Relaxed structures from a DFT study of Nb on Mo's site in free-standing monolayer MoSi2N4

They can include metastable forms and reference structures, such as a clean host or a free molecule. Learned potentials proposed many of the starting structures, and made any amorphous part.

A slab (Mo35N144NbSi72, net moment 1 μB), relaxed in rev-vdW-DF2:
252
Lattice="17.4158 0 0 -8.7079 15.0825 0 0 0 23" pbc="T T F"
N 1.452 0.838 8.015
N 4.354 0.837 8.014
N 7.257 0.838 8.013
N 10.159 0.838 8.013
N 13.062 0.837 8.014
N 15.964 0.838 8.015
N 0 3.358 8.002
N 2.902 3.352 8.014
N 5.805 3.352 8.014
N 8.708 3.352 8.013
N 11.611 3.352 8.014
N 14.514 3.352 8.014
N -1.451 5.869 8.01
N 1.451 5.869 8.01
N 4.354 5.866 8.013
N 7.257 5.865 8.013
N 10.159 5.866 8.013
N 13.062 5.866 8.013
N -2.902 8.38 8.011
N 0 8.38 8.01
N 2.902 8.38 8.011
N 5.805 8.379 8.013
N 8.708 8.38 8.014
N 11.611 8.379 8.013
N -4.351 10.891 8.01
N -1.45 10.892 8.01
N 1.45 10.892 8.01
N 4.352 10.891 8.01
N 7.256 10.893 8.014
N 10.16 10.893 8.014
N -5.8 13.404 8.002
N -2.9 13.405 8.01
N 0 13.406 8.011
N 2.9 13.405 8.01
N 5.8 13.404 8.002
N 8.708 13.406 8.015
Si 0 1.68 8.519
Si 2.901 1.675 8.516
Si 5.804 1.675 8.514
Si 8.708 1.675 8.512
Si 11.612 1.675 8.513
Si 14.515 1.675 8.516
Si -1.449 4.191 8.51
Si 1.449 4.191 8.51
Si 4.353 4.189 8.513
Si 7.256 4.189 8.513
Si 10.16 4.189 8.513
Si 13.063 4.189 8.513
Si -2.902 6.704 8.511
Si 0 6.705 8.51
Si 2.902 6.704 8.511
Si 5.805 6.704 8.512
Si 8.708 6.704 8.513
Si 11.611 6.704 8.512
Si -4.353 9.217 8.511
Si -1.451 9.217 8.51
Si 1.451 9.217 8.51
Si 4.353 9.217 8.511
Si 7.256 9.219 8.514
Si 10.16 9.219 8.514
Si -5.803 11.732 8.51
Si -2.902 11.73 8.51
Si 0 11.731 8.51
Si 2.902 11.73 8.51
Si 5.803 11.732 8.51
Si 8.708 11.733 8.516
Si -7.253 14.243 8.519
Si -4.354 14.242 8.51
Si -1.451 14.244 8.511
Si 1.451 14.244 8.511
Si 4.354 14.242 8.51
Si 7.253 14.243 8.519
N 0 1.708 10.252
N 2.908 1.679 10.259
N 5.808 1.675 10.257
N 8.708 1.676 10.256
N 11.608 1.675 10.257
N 14.508 1.679 10.259
N -1.453 4.202 10.255
N 1.453 4.202 10.255
N 4.355 4.193 10.257
N 7.257 4.19 10.257
N 10.159 4.19 10.257
N 13.061 4.193 10.257
N -2.902 6.707 10.255
N 0 6.709 10.255
N 2.903 6.707 10.255
N 5.805 6.704 10.256
N 8.708 6.703 10.257
N 11.611 6.704 10.256
N -4.35 9.215 10.255
N -1.45 9.218 10.255
N 1.45 9.218 10.255
N 4.351 9.215 10.255
N 7.254 9.215 10.257
N 10.162 9.215 10.257
N -5.795 11.723 10.255
N -2.897 11.728 10.255
N 0 11.73 10.255
N 2.898 11.728 10.255
N 5.795 11.723 10.255
N 8.708 11.724 10.259
N -7.229 14.229 10.252
N -4.342 14.24 10.255
N -1.448 14.243 10.255
N 1.448 14.243 10.255
N 4.343 14.24 10.255
N 7.229 14.229 10.252
Nb 0 0 11.5
Mo 8.708 -0.002 11.5
Mo -1.457 2.531 11.5
Mo 1.457 2.531 11.5
Mo 4.356 2.515 11.5
Mo 7.258 2.513 11.5
Mo 10.158 2.513 11.5
Mo 13.06 2.515 11.5
Mo -2.903 5.034 11.5
Mo 0 5.036 11.5
Mo 2.904 5.034 11.5
Mo 5.806 5.029 11.5
Mo 8.708 5.028 11.5
Mo 11.61 5.029 11.5
Mo -4.353 7.542 11.5
Mo -1.451 7.545 11.5
Mo 1.451 7.545 11.5
Mo 4.353 7.542 11.5
Mo 7.256 7.541 11.5
Mo 10.16 7.541 11.5
Mo -5.8 10.051 11.5
Mo -2.899 10.054 11.5
Mo 0 10.055 11.5
Mo 2.9 10.054 11.5
Mo 5.8 10.051 11.5
Mo 8.708 10.053 11.5
Mo -7.244 12.555 11.5
Mo -4.346 12.564 11.5
Mo -1.449 12.567 11.5
Mo 1.449 12.567 11.5
Mo 4.347 12.565 11.5
Mo 7.245 12.555 11.5
Mo -5.787 15.079 11.5
Mo -2.896 15.08 11.5
Mo 2.896 15.08 11.5
Mo 5.788 15.079 11.5
N 0 1.708 12.748
N 2.908 1.679 12.741
N 5.808 1.675 12.743
N 8.708 1.676 12.744
N 11.608 1.675 12.743
N 14.508 1.679 12.741
N -1.453 4.202 12.745
N 1.453 4.202 12.745
N 4.354 4.193 12.743
N 7.257 4.19 12.743
N 10.159 4.19 12.743
N 13.061 4.193 12.743
N -2.902 6.707 12.745
N 0 6.709 12.745
N 2.902 6.707 12.745
N 5.805 6.704 12.744
N 8.708 6.703 12.743
N 11.611 6.704 12.744
N -4.35 9.215 12.745
N -1.45 9.218 12.745
N 1.45 9.218 12.745
N 4.351 9.215 12.745
N 7.254 9.215 12.743
N 10.162 9.215 12.743
N -5.795 11.723 12.745
N -2.897 11.728 12.745
N 0 11.73 12.745
N 2.898 11.728 12.745
N 5.795 11.723 12.745
N 8.708 11.724 12.741
N -7.229 14.229 12.748
N -4.342 14.24 12.745
N -1.448 14.243 12.745
N 1.448 14.243 12.745
N 4.343 14.24 12.745
N 7.229 14.229 12.748
Si 0 1.68 14.481
Si 2.901 1.675 14.484
Si 5.804 1.675 14.487
Si 8.708 1.675 14.488
Si 11.612 1.675 14.486
Si 14.515 1.675 14.484
Si -1.449 4.191 14.49
Si 1.449 4.191 14.49
Si 4.353 4.189 14.487
Si 7.256 4.189 14.487
Si 10.16 4.189 14.487
Si 13.063 4.189 14.487
Si -2.902 6.704 14.489
Si 0 6.704 14.49
Si 2.902 6.704 14.489
Si 5.805 6.704 14.488
Si 8.708 6.704 14.487
Si 11.611 6.704 14.488
Si -4.353 9.217 14.489
Si -1.451 9.217 14.49
Si 1.451 9.217 14.49
Si 4.353 9.217 14.489
Si 7.256 9.219 14.487
Si 10.16 9.219 14.487
Si -5.803 11.732 14.49
Si -2.902 11.73 14.49
Si 0 11.731 14.49
Si 2.902 11.73 14.49
Si 5.803 11.732 14.49
Si 8.708 11.733 14.484
Si -7.253 14.243 14.481
Si -4.354 14.242 14.49
Si -1.451 14.244 14.489
Si 1.451 14.244 14.489
Si 4.354 14.242 14.49
Si 7.253 14.243 14.481
N 1.452 0.838 14.985
N 4.354 0.837 14.986
N 7.257 0.838 14.987
N 10.159 0.838 14.987
N 13.062 0.837 14.986
N 15.964 0.838 14.985
N 0 3.357 14.998
N 2.902 3.352 14.986
N 5.805 3.351 14.986
N 8.708 3.352 14.987
N 11.611 3.351 14.986
N 14.514 3.352 14.986
N -1.451 5.868 14.99
N 1.451 5.868 14.99
N 4.354 5.866 14.988
N 7.257 5.865 14.987
N 10.159 5.865 14.987
N 13.062 5.866 14.987
N -2.902 8.379 14.989
N 0 8.38 14.99
N 2.902 8.38 14.989
N 5.805 8.379 14.987
N 8.708 8.38 14.986
N 11.611 8.379 14.987
N -4.351 10.891 14.99
N -1.45 10.892 14.99
N 1.45 10.892 14.99
N 4.351 10.891 14.99
N 7.256 10.893 14.986
N 10.16 10.893 14.986
N -5.8 13.404 14.998
N -2.9 13.405 14.99
N 0 13.406 14.989
N 2.9 13.406 14.99
N 5.8 13.404 14.998
N 8.708 13.406 14.985

A slab (Mo35N144NbSi72, charge -1), relaxed in rev-vdW-DF2:
252
Lattice="17.4158 0 0 -8.7079 15.0825 0 0 0 23" pbc="T T F"
N 1.453 0.839 8.005
N 4.355 0.837 8.006
N 7.257 0.837 8.006
N 10.159 0.837 8.007
N 13.061 0.837 8.006
N 15.963 0.839 8.005
N 0 3.359 7.992
N 2.902 3.353 8.006
N 5.805 3.352 8.008
N 8.708 3.352 8.007
N 11.611 3.352 8.008
N 14.513 3.353 8.006
N -1.451 5.869 8.003
N 1.451 5.869 8.003
N 4.354 5.866 8.007
N 7.256 5.866 8.007
N 10.159 5.865 8.007
N 13.062 5.866 8.007
N -2.902 8.38 8.005
N 0 8.38 8.004
N 2.902 8.38 8.005
N 5.805 8.379 8.007
N 8.708 8.379 8.008
N 11.611 8.379 8.006
N -4.351 10.891 8.003
N -1.45 10.892 8.004
N 1.45 10.892 8.004
N 4.351 10.891 8.003
N 7.255 10.892 8.006
N 10.16 10.892 8.006
N -5.799 13.403 7.991
N -2.899 13.405 8.003
N 0 13.406 8.005
N 2.899 13.405 8.003
N 5.799 13.403 7.992
N 8.708 13.405 8.005
Si 0 1.68 8.52
Si 2.9 1.674 8.516
Si 5.803 1.674 8.514
Si 8.708 1.675 8.513
Si 11.612 1.674 8.515
Si 14.516 1.674 8.517
Si -1.448 4.19 8.51
Si 1.448 4.19 8.51
Si 4.352 4.189 8.514
Si 7.256 4.189 8.514
Si 10.16 4.189 8.514
Si 13.064 4.189 8.515
Si -2.902 6.704 8.512
Si 0 6.704 8.512
Si 2.902 6.704 8.512
Si 5.804 6.704 8.514
Si 8.708 6.704 8.514
Si 11.611 6.704 8.514
Si -4.353 9.218 8.512
Si -1.451 9.217 8.512
Si 1.451 9.217 8.512
Si 4.353 9.218 8.512
Si 7.256 9.219 8.514
Si 10.16 9.219 8.514
Si -5.803 11.733 8.51
Si -2.902 11.73 8.511
Si 0 11.731 8.512
Si 2.902 11.73 8.511
Si 5.803 11.733 8.51
Si 8.708 11.734 8.516
Si -7.253 14.243 8.519
Si -4.355 14.242 8.51
Si -1.451 14.243 8.512
Si 1.451 14.243 8.512
Si 4.355 14.242 8.51
Si 7.253 14.243 8.519
N 0 1.706 10.245
N -7.231 14.23 10.244
N 7.231 14.23 10.245
N 2.909 1.679 10.255
N 5.808 1.675 10.255
N 8.708 1.675 10.255
N 11.608 1.675 10.255
N 14.507 1.68 10.256
N -1.453 4.2 10.251
N 1.453 4.2 10.251
N 4.354 4.192 10.255
N 7.257 4.19 10.255
N 10.159 4.19 10.255
N 13.061 4.192 10.255
N -2.902 6.707 10.254
N 0 6.708 10.253
N 2.902 6.707 10.254
N 5.805 6.704 10.255
N 8.708 6.703 10.255
N 11.611 6.704 10.255
N -4.351 9.216 10.254
N -1.45 9.218 10.253
N 1.45 9.218 10.253
N 4.351 9.216 10.254
N 7.255 9.215 10.255
N 10.161 9.215 10.255
N -5.797 11.724 10.251
N -2.899 11.729 10.253
N 0 11.73 10.253
N 2.899 11.729 10.253
N 5.797 11.725 10.251
N 8.708 11.724 10.255
N -4.344 14.24 10.251
N -1.449 14.243 10.253
N 1.449 14.243 10.254
N 4.344 14.24 10.251
Nb 0 0 11.5
Mo 2.917 -0.001 11.5
Mo 8.708 -0.001 11.5
Mo 14.498 -0.001 11.5
Mo -1.458 2.527 11.5
Mo 1.458 2.527 11.5
Mo 4.356 2.515 11.5
Mo 7.257 2.513 11.5
Mo 10.159 2.513 11.5
Mo 13.059 2.515 11.5
Mo -2.902 5.032 11.5
Mo 0 5.033 11.5
Mo 2.902 5.033 11.5
Mo 5.805 5.028 11.5
Mo 8.708 5.027 11.5
Mo 11.611 5.028 11.5
Mo -4.353 7.542 11.5
Mo -1.451 7.544 11.5
Mo 1.451 7.544 11.5
Mo 4.353 7.542 11.5
Mo 7.256 7.541 11.5
Mo 10.16 7.541 11.5
Mo -5.801 10.053 11.5
Mo -2.9 10.054 11.5
Mo 0 10.055 11.5
Mo 2.9 10.054 11.5
Mo 5.801 10.053 11.5
Mo 8.708 10.052 11.5
Mo -7.248 12.556 11.5
Mo -4.349 12.566 11.5
Mo -1.449 12.567 11.5
Mo 1.45 12.567 11.5
Mo 4.349 12.566 11.5
Mo 7.249 12.556 11.5
Mo -2.899 15.08 11.5
Mo 2.899 15.08 11.5
N 2.909 1.679 12.745
N 5.808 1.675 12.745
N 8.708 1.675 12.746
N 11.608 1.675 12.746
N 14.507 1.68 12.745
N -1.453 4.2 12.75
N 1.453 4.2 12.75
N 4.355 4.192 12.745
N 7.257 4.19 12.746
N 10.159 4.19 12.746
N 13.061 4.192 12.746
N -2.902 6.707 12.747
N 0 6.708 12.748
N 2.902 6.707 12.747
N 5.805 6.704 12.746
N 8.708 6.703 12.746
N 11.611 6.704 12.746
N -4.351 9.216 12.747
N -1.45 9.218 12.747
N 1.45 9.218 12.747
N 4.351 9.216 12.747
N 7.255 9.215 12.745
N 10.161 9.215 12.745
N -5.797 11.724 12.749
N -2.899 11.729 12.747
N 0 11.73 12.747
N 2.899 11.729 12.748
N 5.797 11.725 12.749
N 8.708 11.724 12.745
N -4.344 14.24 12.749
N -1.449 14.243 12.747
N 1.449 14.243 12.747
N 4.344 14.24 12.75
N 0 1.705 12.755
N -7.231 14.23 12.755
N 7.231 14.23 12.755
Si 0 1.679 14.481
Si 2.9 1.674 14.484
Si 5.803 1.674 14.486
Si 8.708 1.675 14.487
Si 11.612 1.674 14.486
Si 14.516 1.674 14.484
Si -1.448 4.19 14.491
Si 1.448 4.19 14.49
Si 4.352 4.189 14.486
Si 7.256 4.189 14.487
Si 10.16 4.189 14.487
Si 13.064 4.189 14.486
Si -2.902 6.704 14.488
Si 0 6.704 14.489
Si 2.902 6.704 14.489
Si 5.804 6.704 14.487
Si 8.708 6.704 14.487
Si 11.611 6.704 14.487
Si -4.353 9.218 14.488
Si -1.451 9.217 14.489
Si 1.451 9.217 14.489
Si 4.353 9.218 14.488
Si 7.256 9.22 14.486
Si 10.16 9.22 14.486
Si -5.803 11.733 14.49
Si -2.902 11.73 14.489
Si 0 11.731 14.489
Si 2.902 11.73 14.489
Si 5.803 11.733 14.49
Si 8.708 11.734 14.483
Si -7.253 14.243 14.481
Si -4.355 14.242 14.49
Si -1.451 14.243 14.488
Si 1.451 14.243 14.488
Si 4.355 14.242 14.49
Si 7.254 14.243 14.481
N 1.453 0.838 14.995
N 4.355 0.837 14.994
N 7.257 0.837 14.994
N 10.159 0.837 14.994
N 13.061 0.837 14.994
N 15.963 0.839 14.995
N 0 3.359 15.009
N 2.903 3.353 14.994
N 5.805 3.351 14.993
N 8.708 3.352 14.993
N 11.611 3.352 14.993
N 14.513 3.353 14.995
N -1.452 5.869 14.998
N 1.451 5.869 14.998
N 4.354 5.866 14.994
N 7.257 5.866 14.993
N 10.159 5.866 14.993
N 13.062 5.866 14.994
N -2.902 8.38 14.996
N 0 8.381 14.996
N 2.902 8.38 14.996
N 5.805 8.379 14.994
N 8.708 8.38 14.993
N 11.611 8.379 14.994
N -4.351 10.891 14.997
N -1.45 10.892 14.996
N 1.45 10.892 14.996
N 4.351 10.891 14.998
N 7.256 10.893 14.994
N 10.16 10.893 14.994
N -5.799 13.403 15.009
N -2.899 13.405 14.997
N 0 13.406 14.996
N 2.899 13.405 14.998
N 5.799 13.403 15.009
N 8.708 13.405 14.994
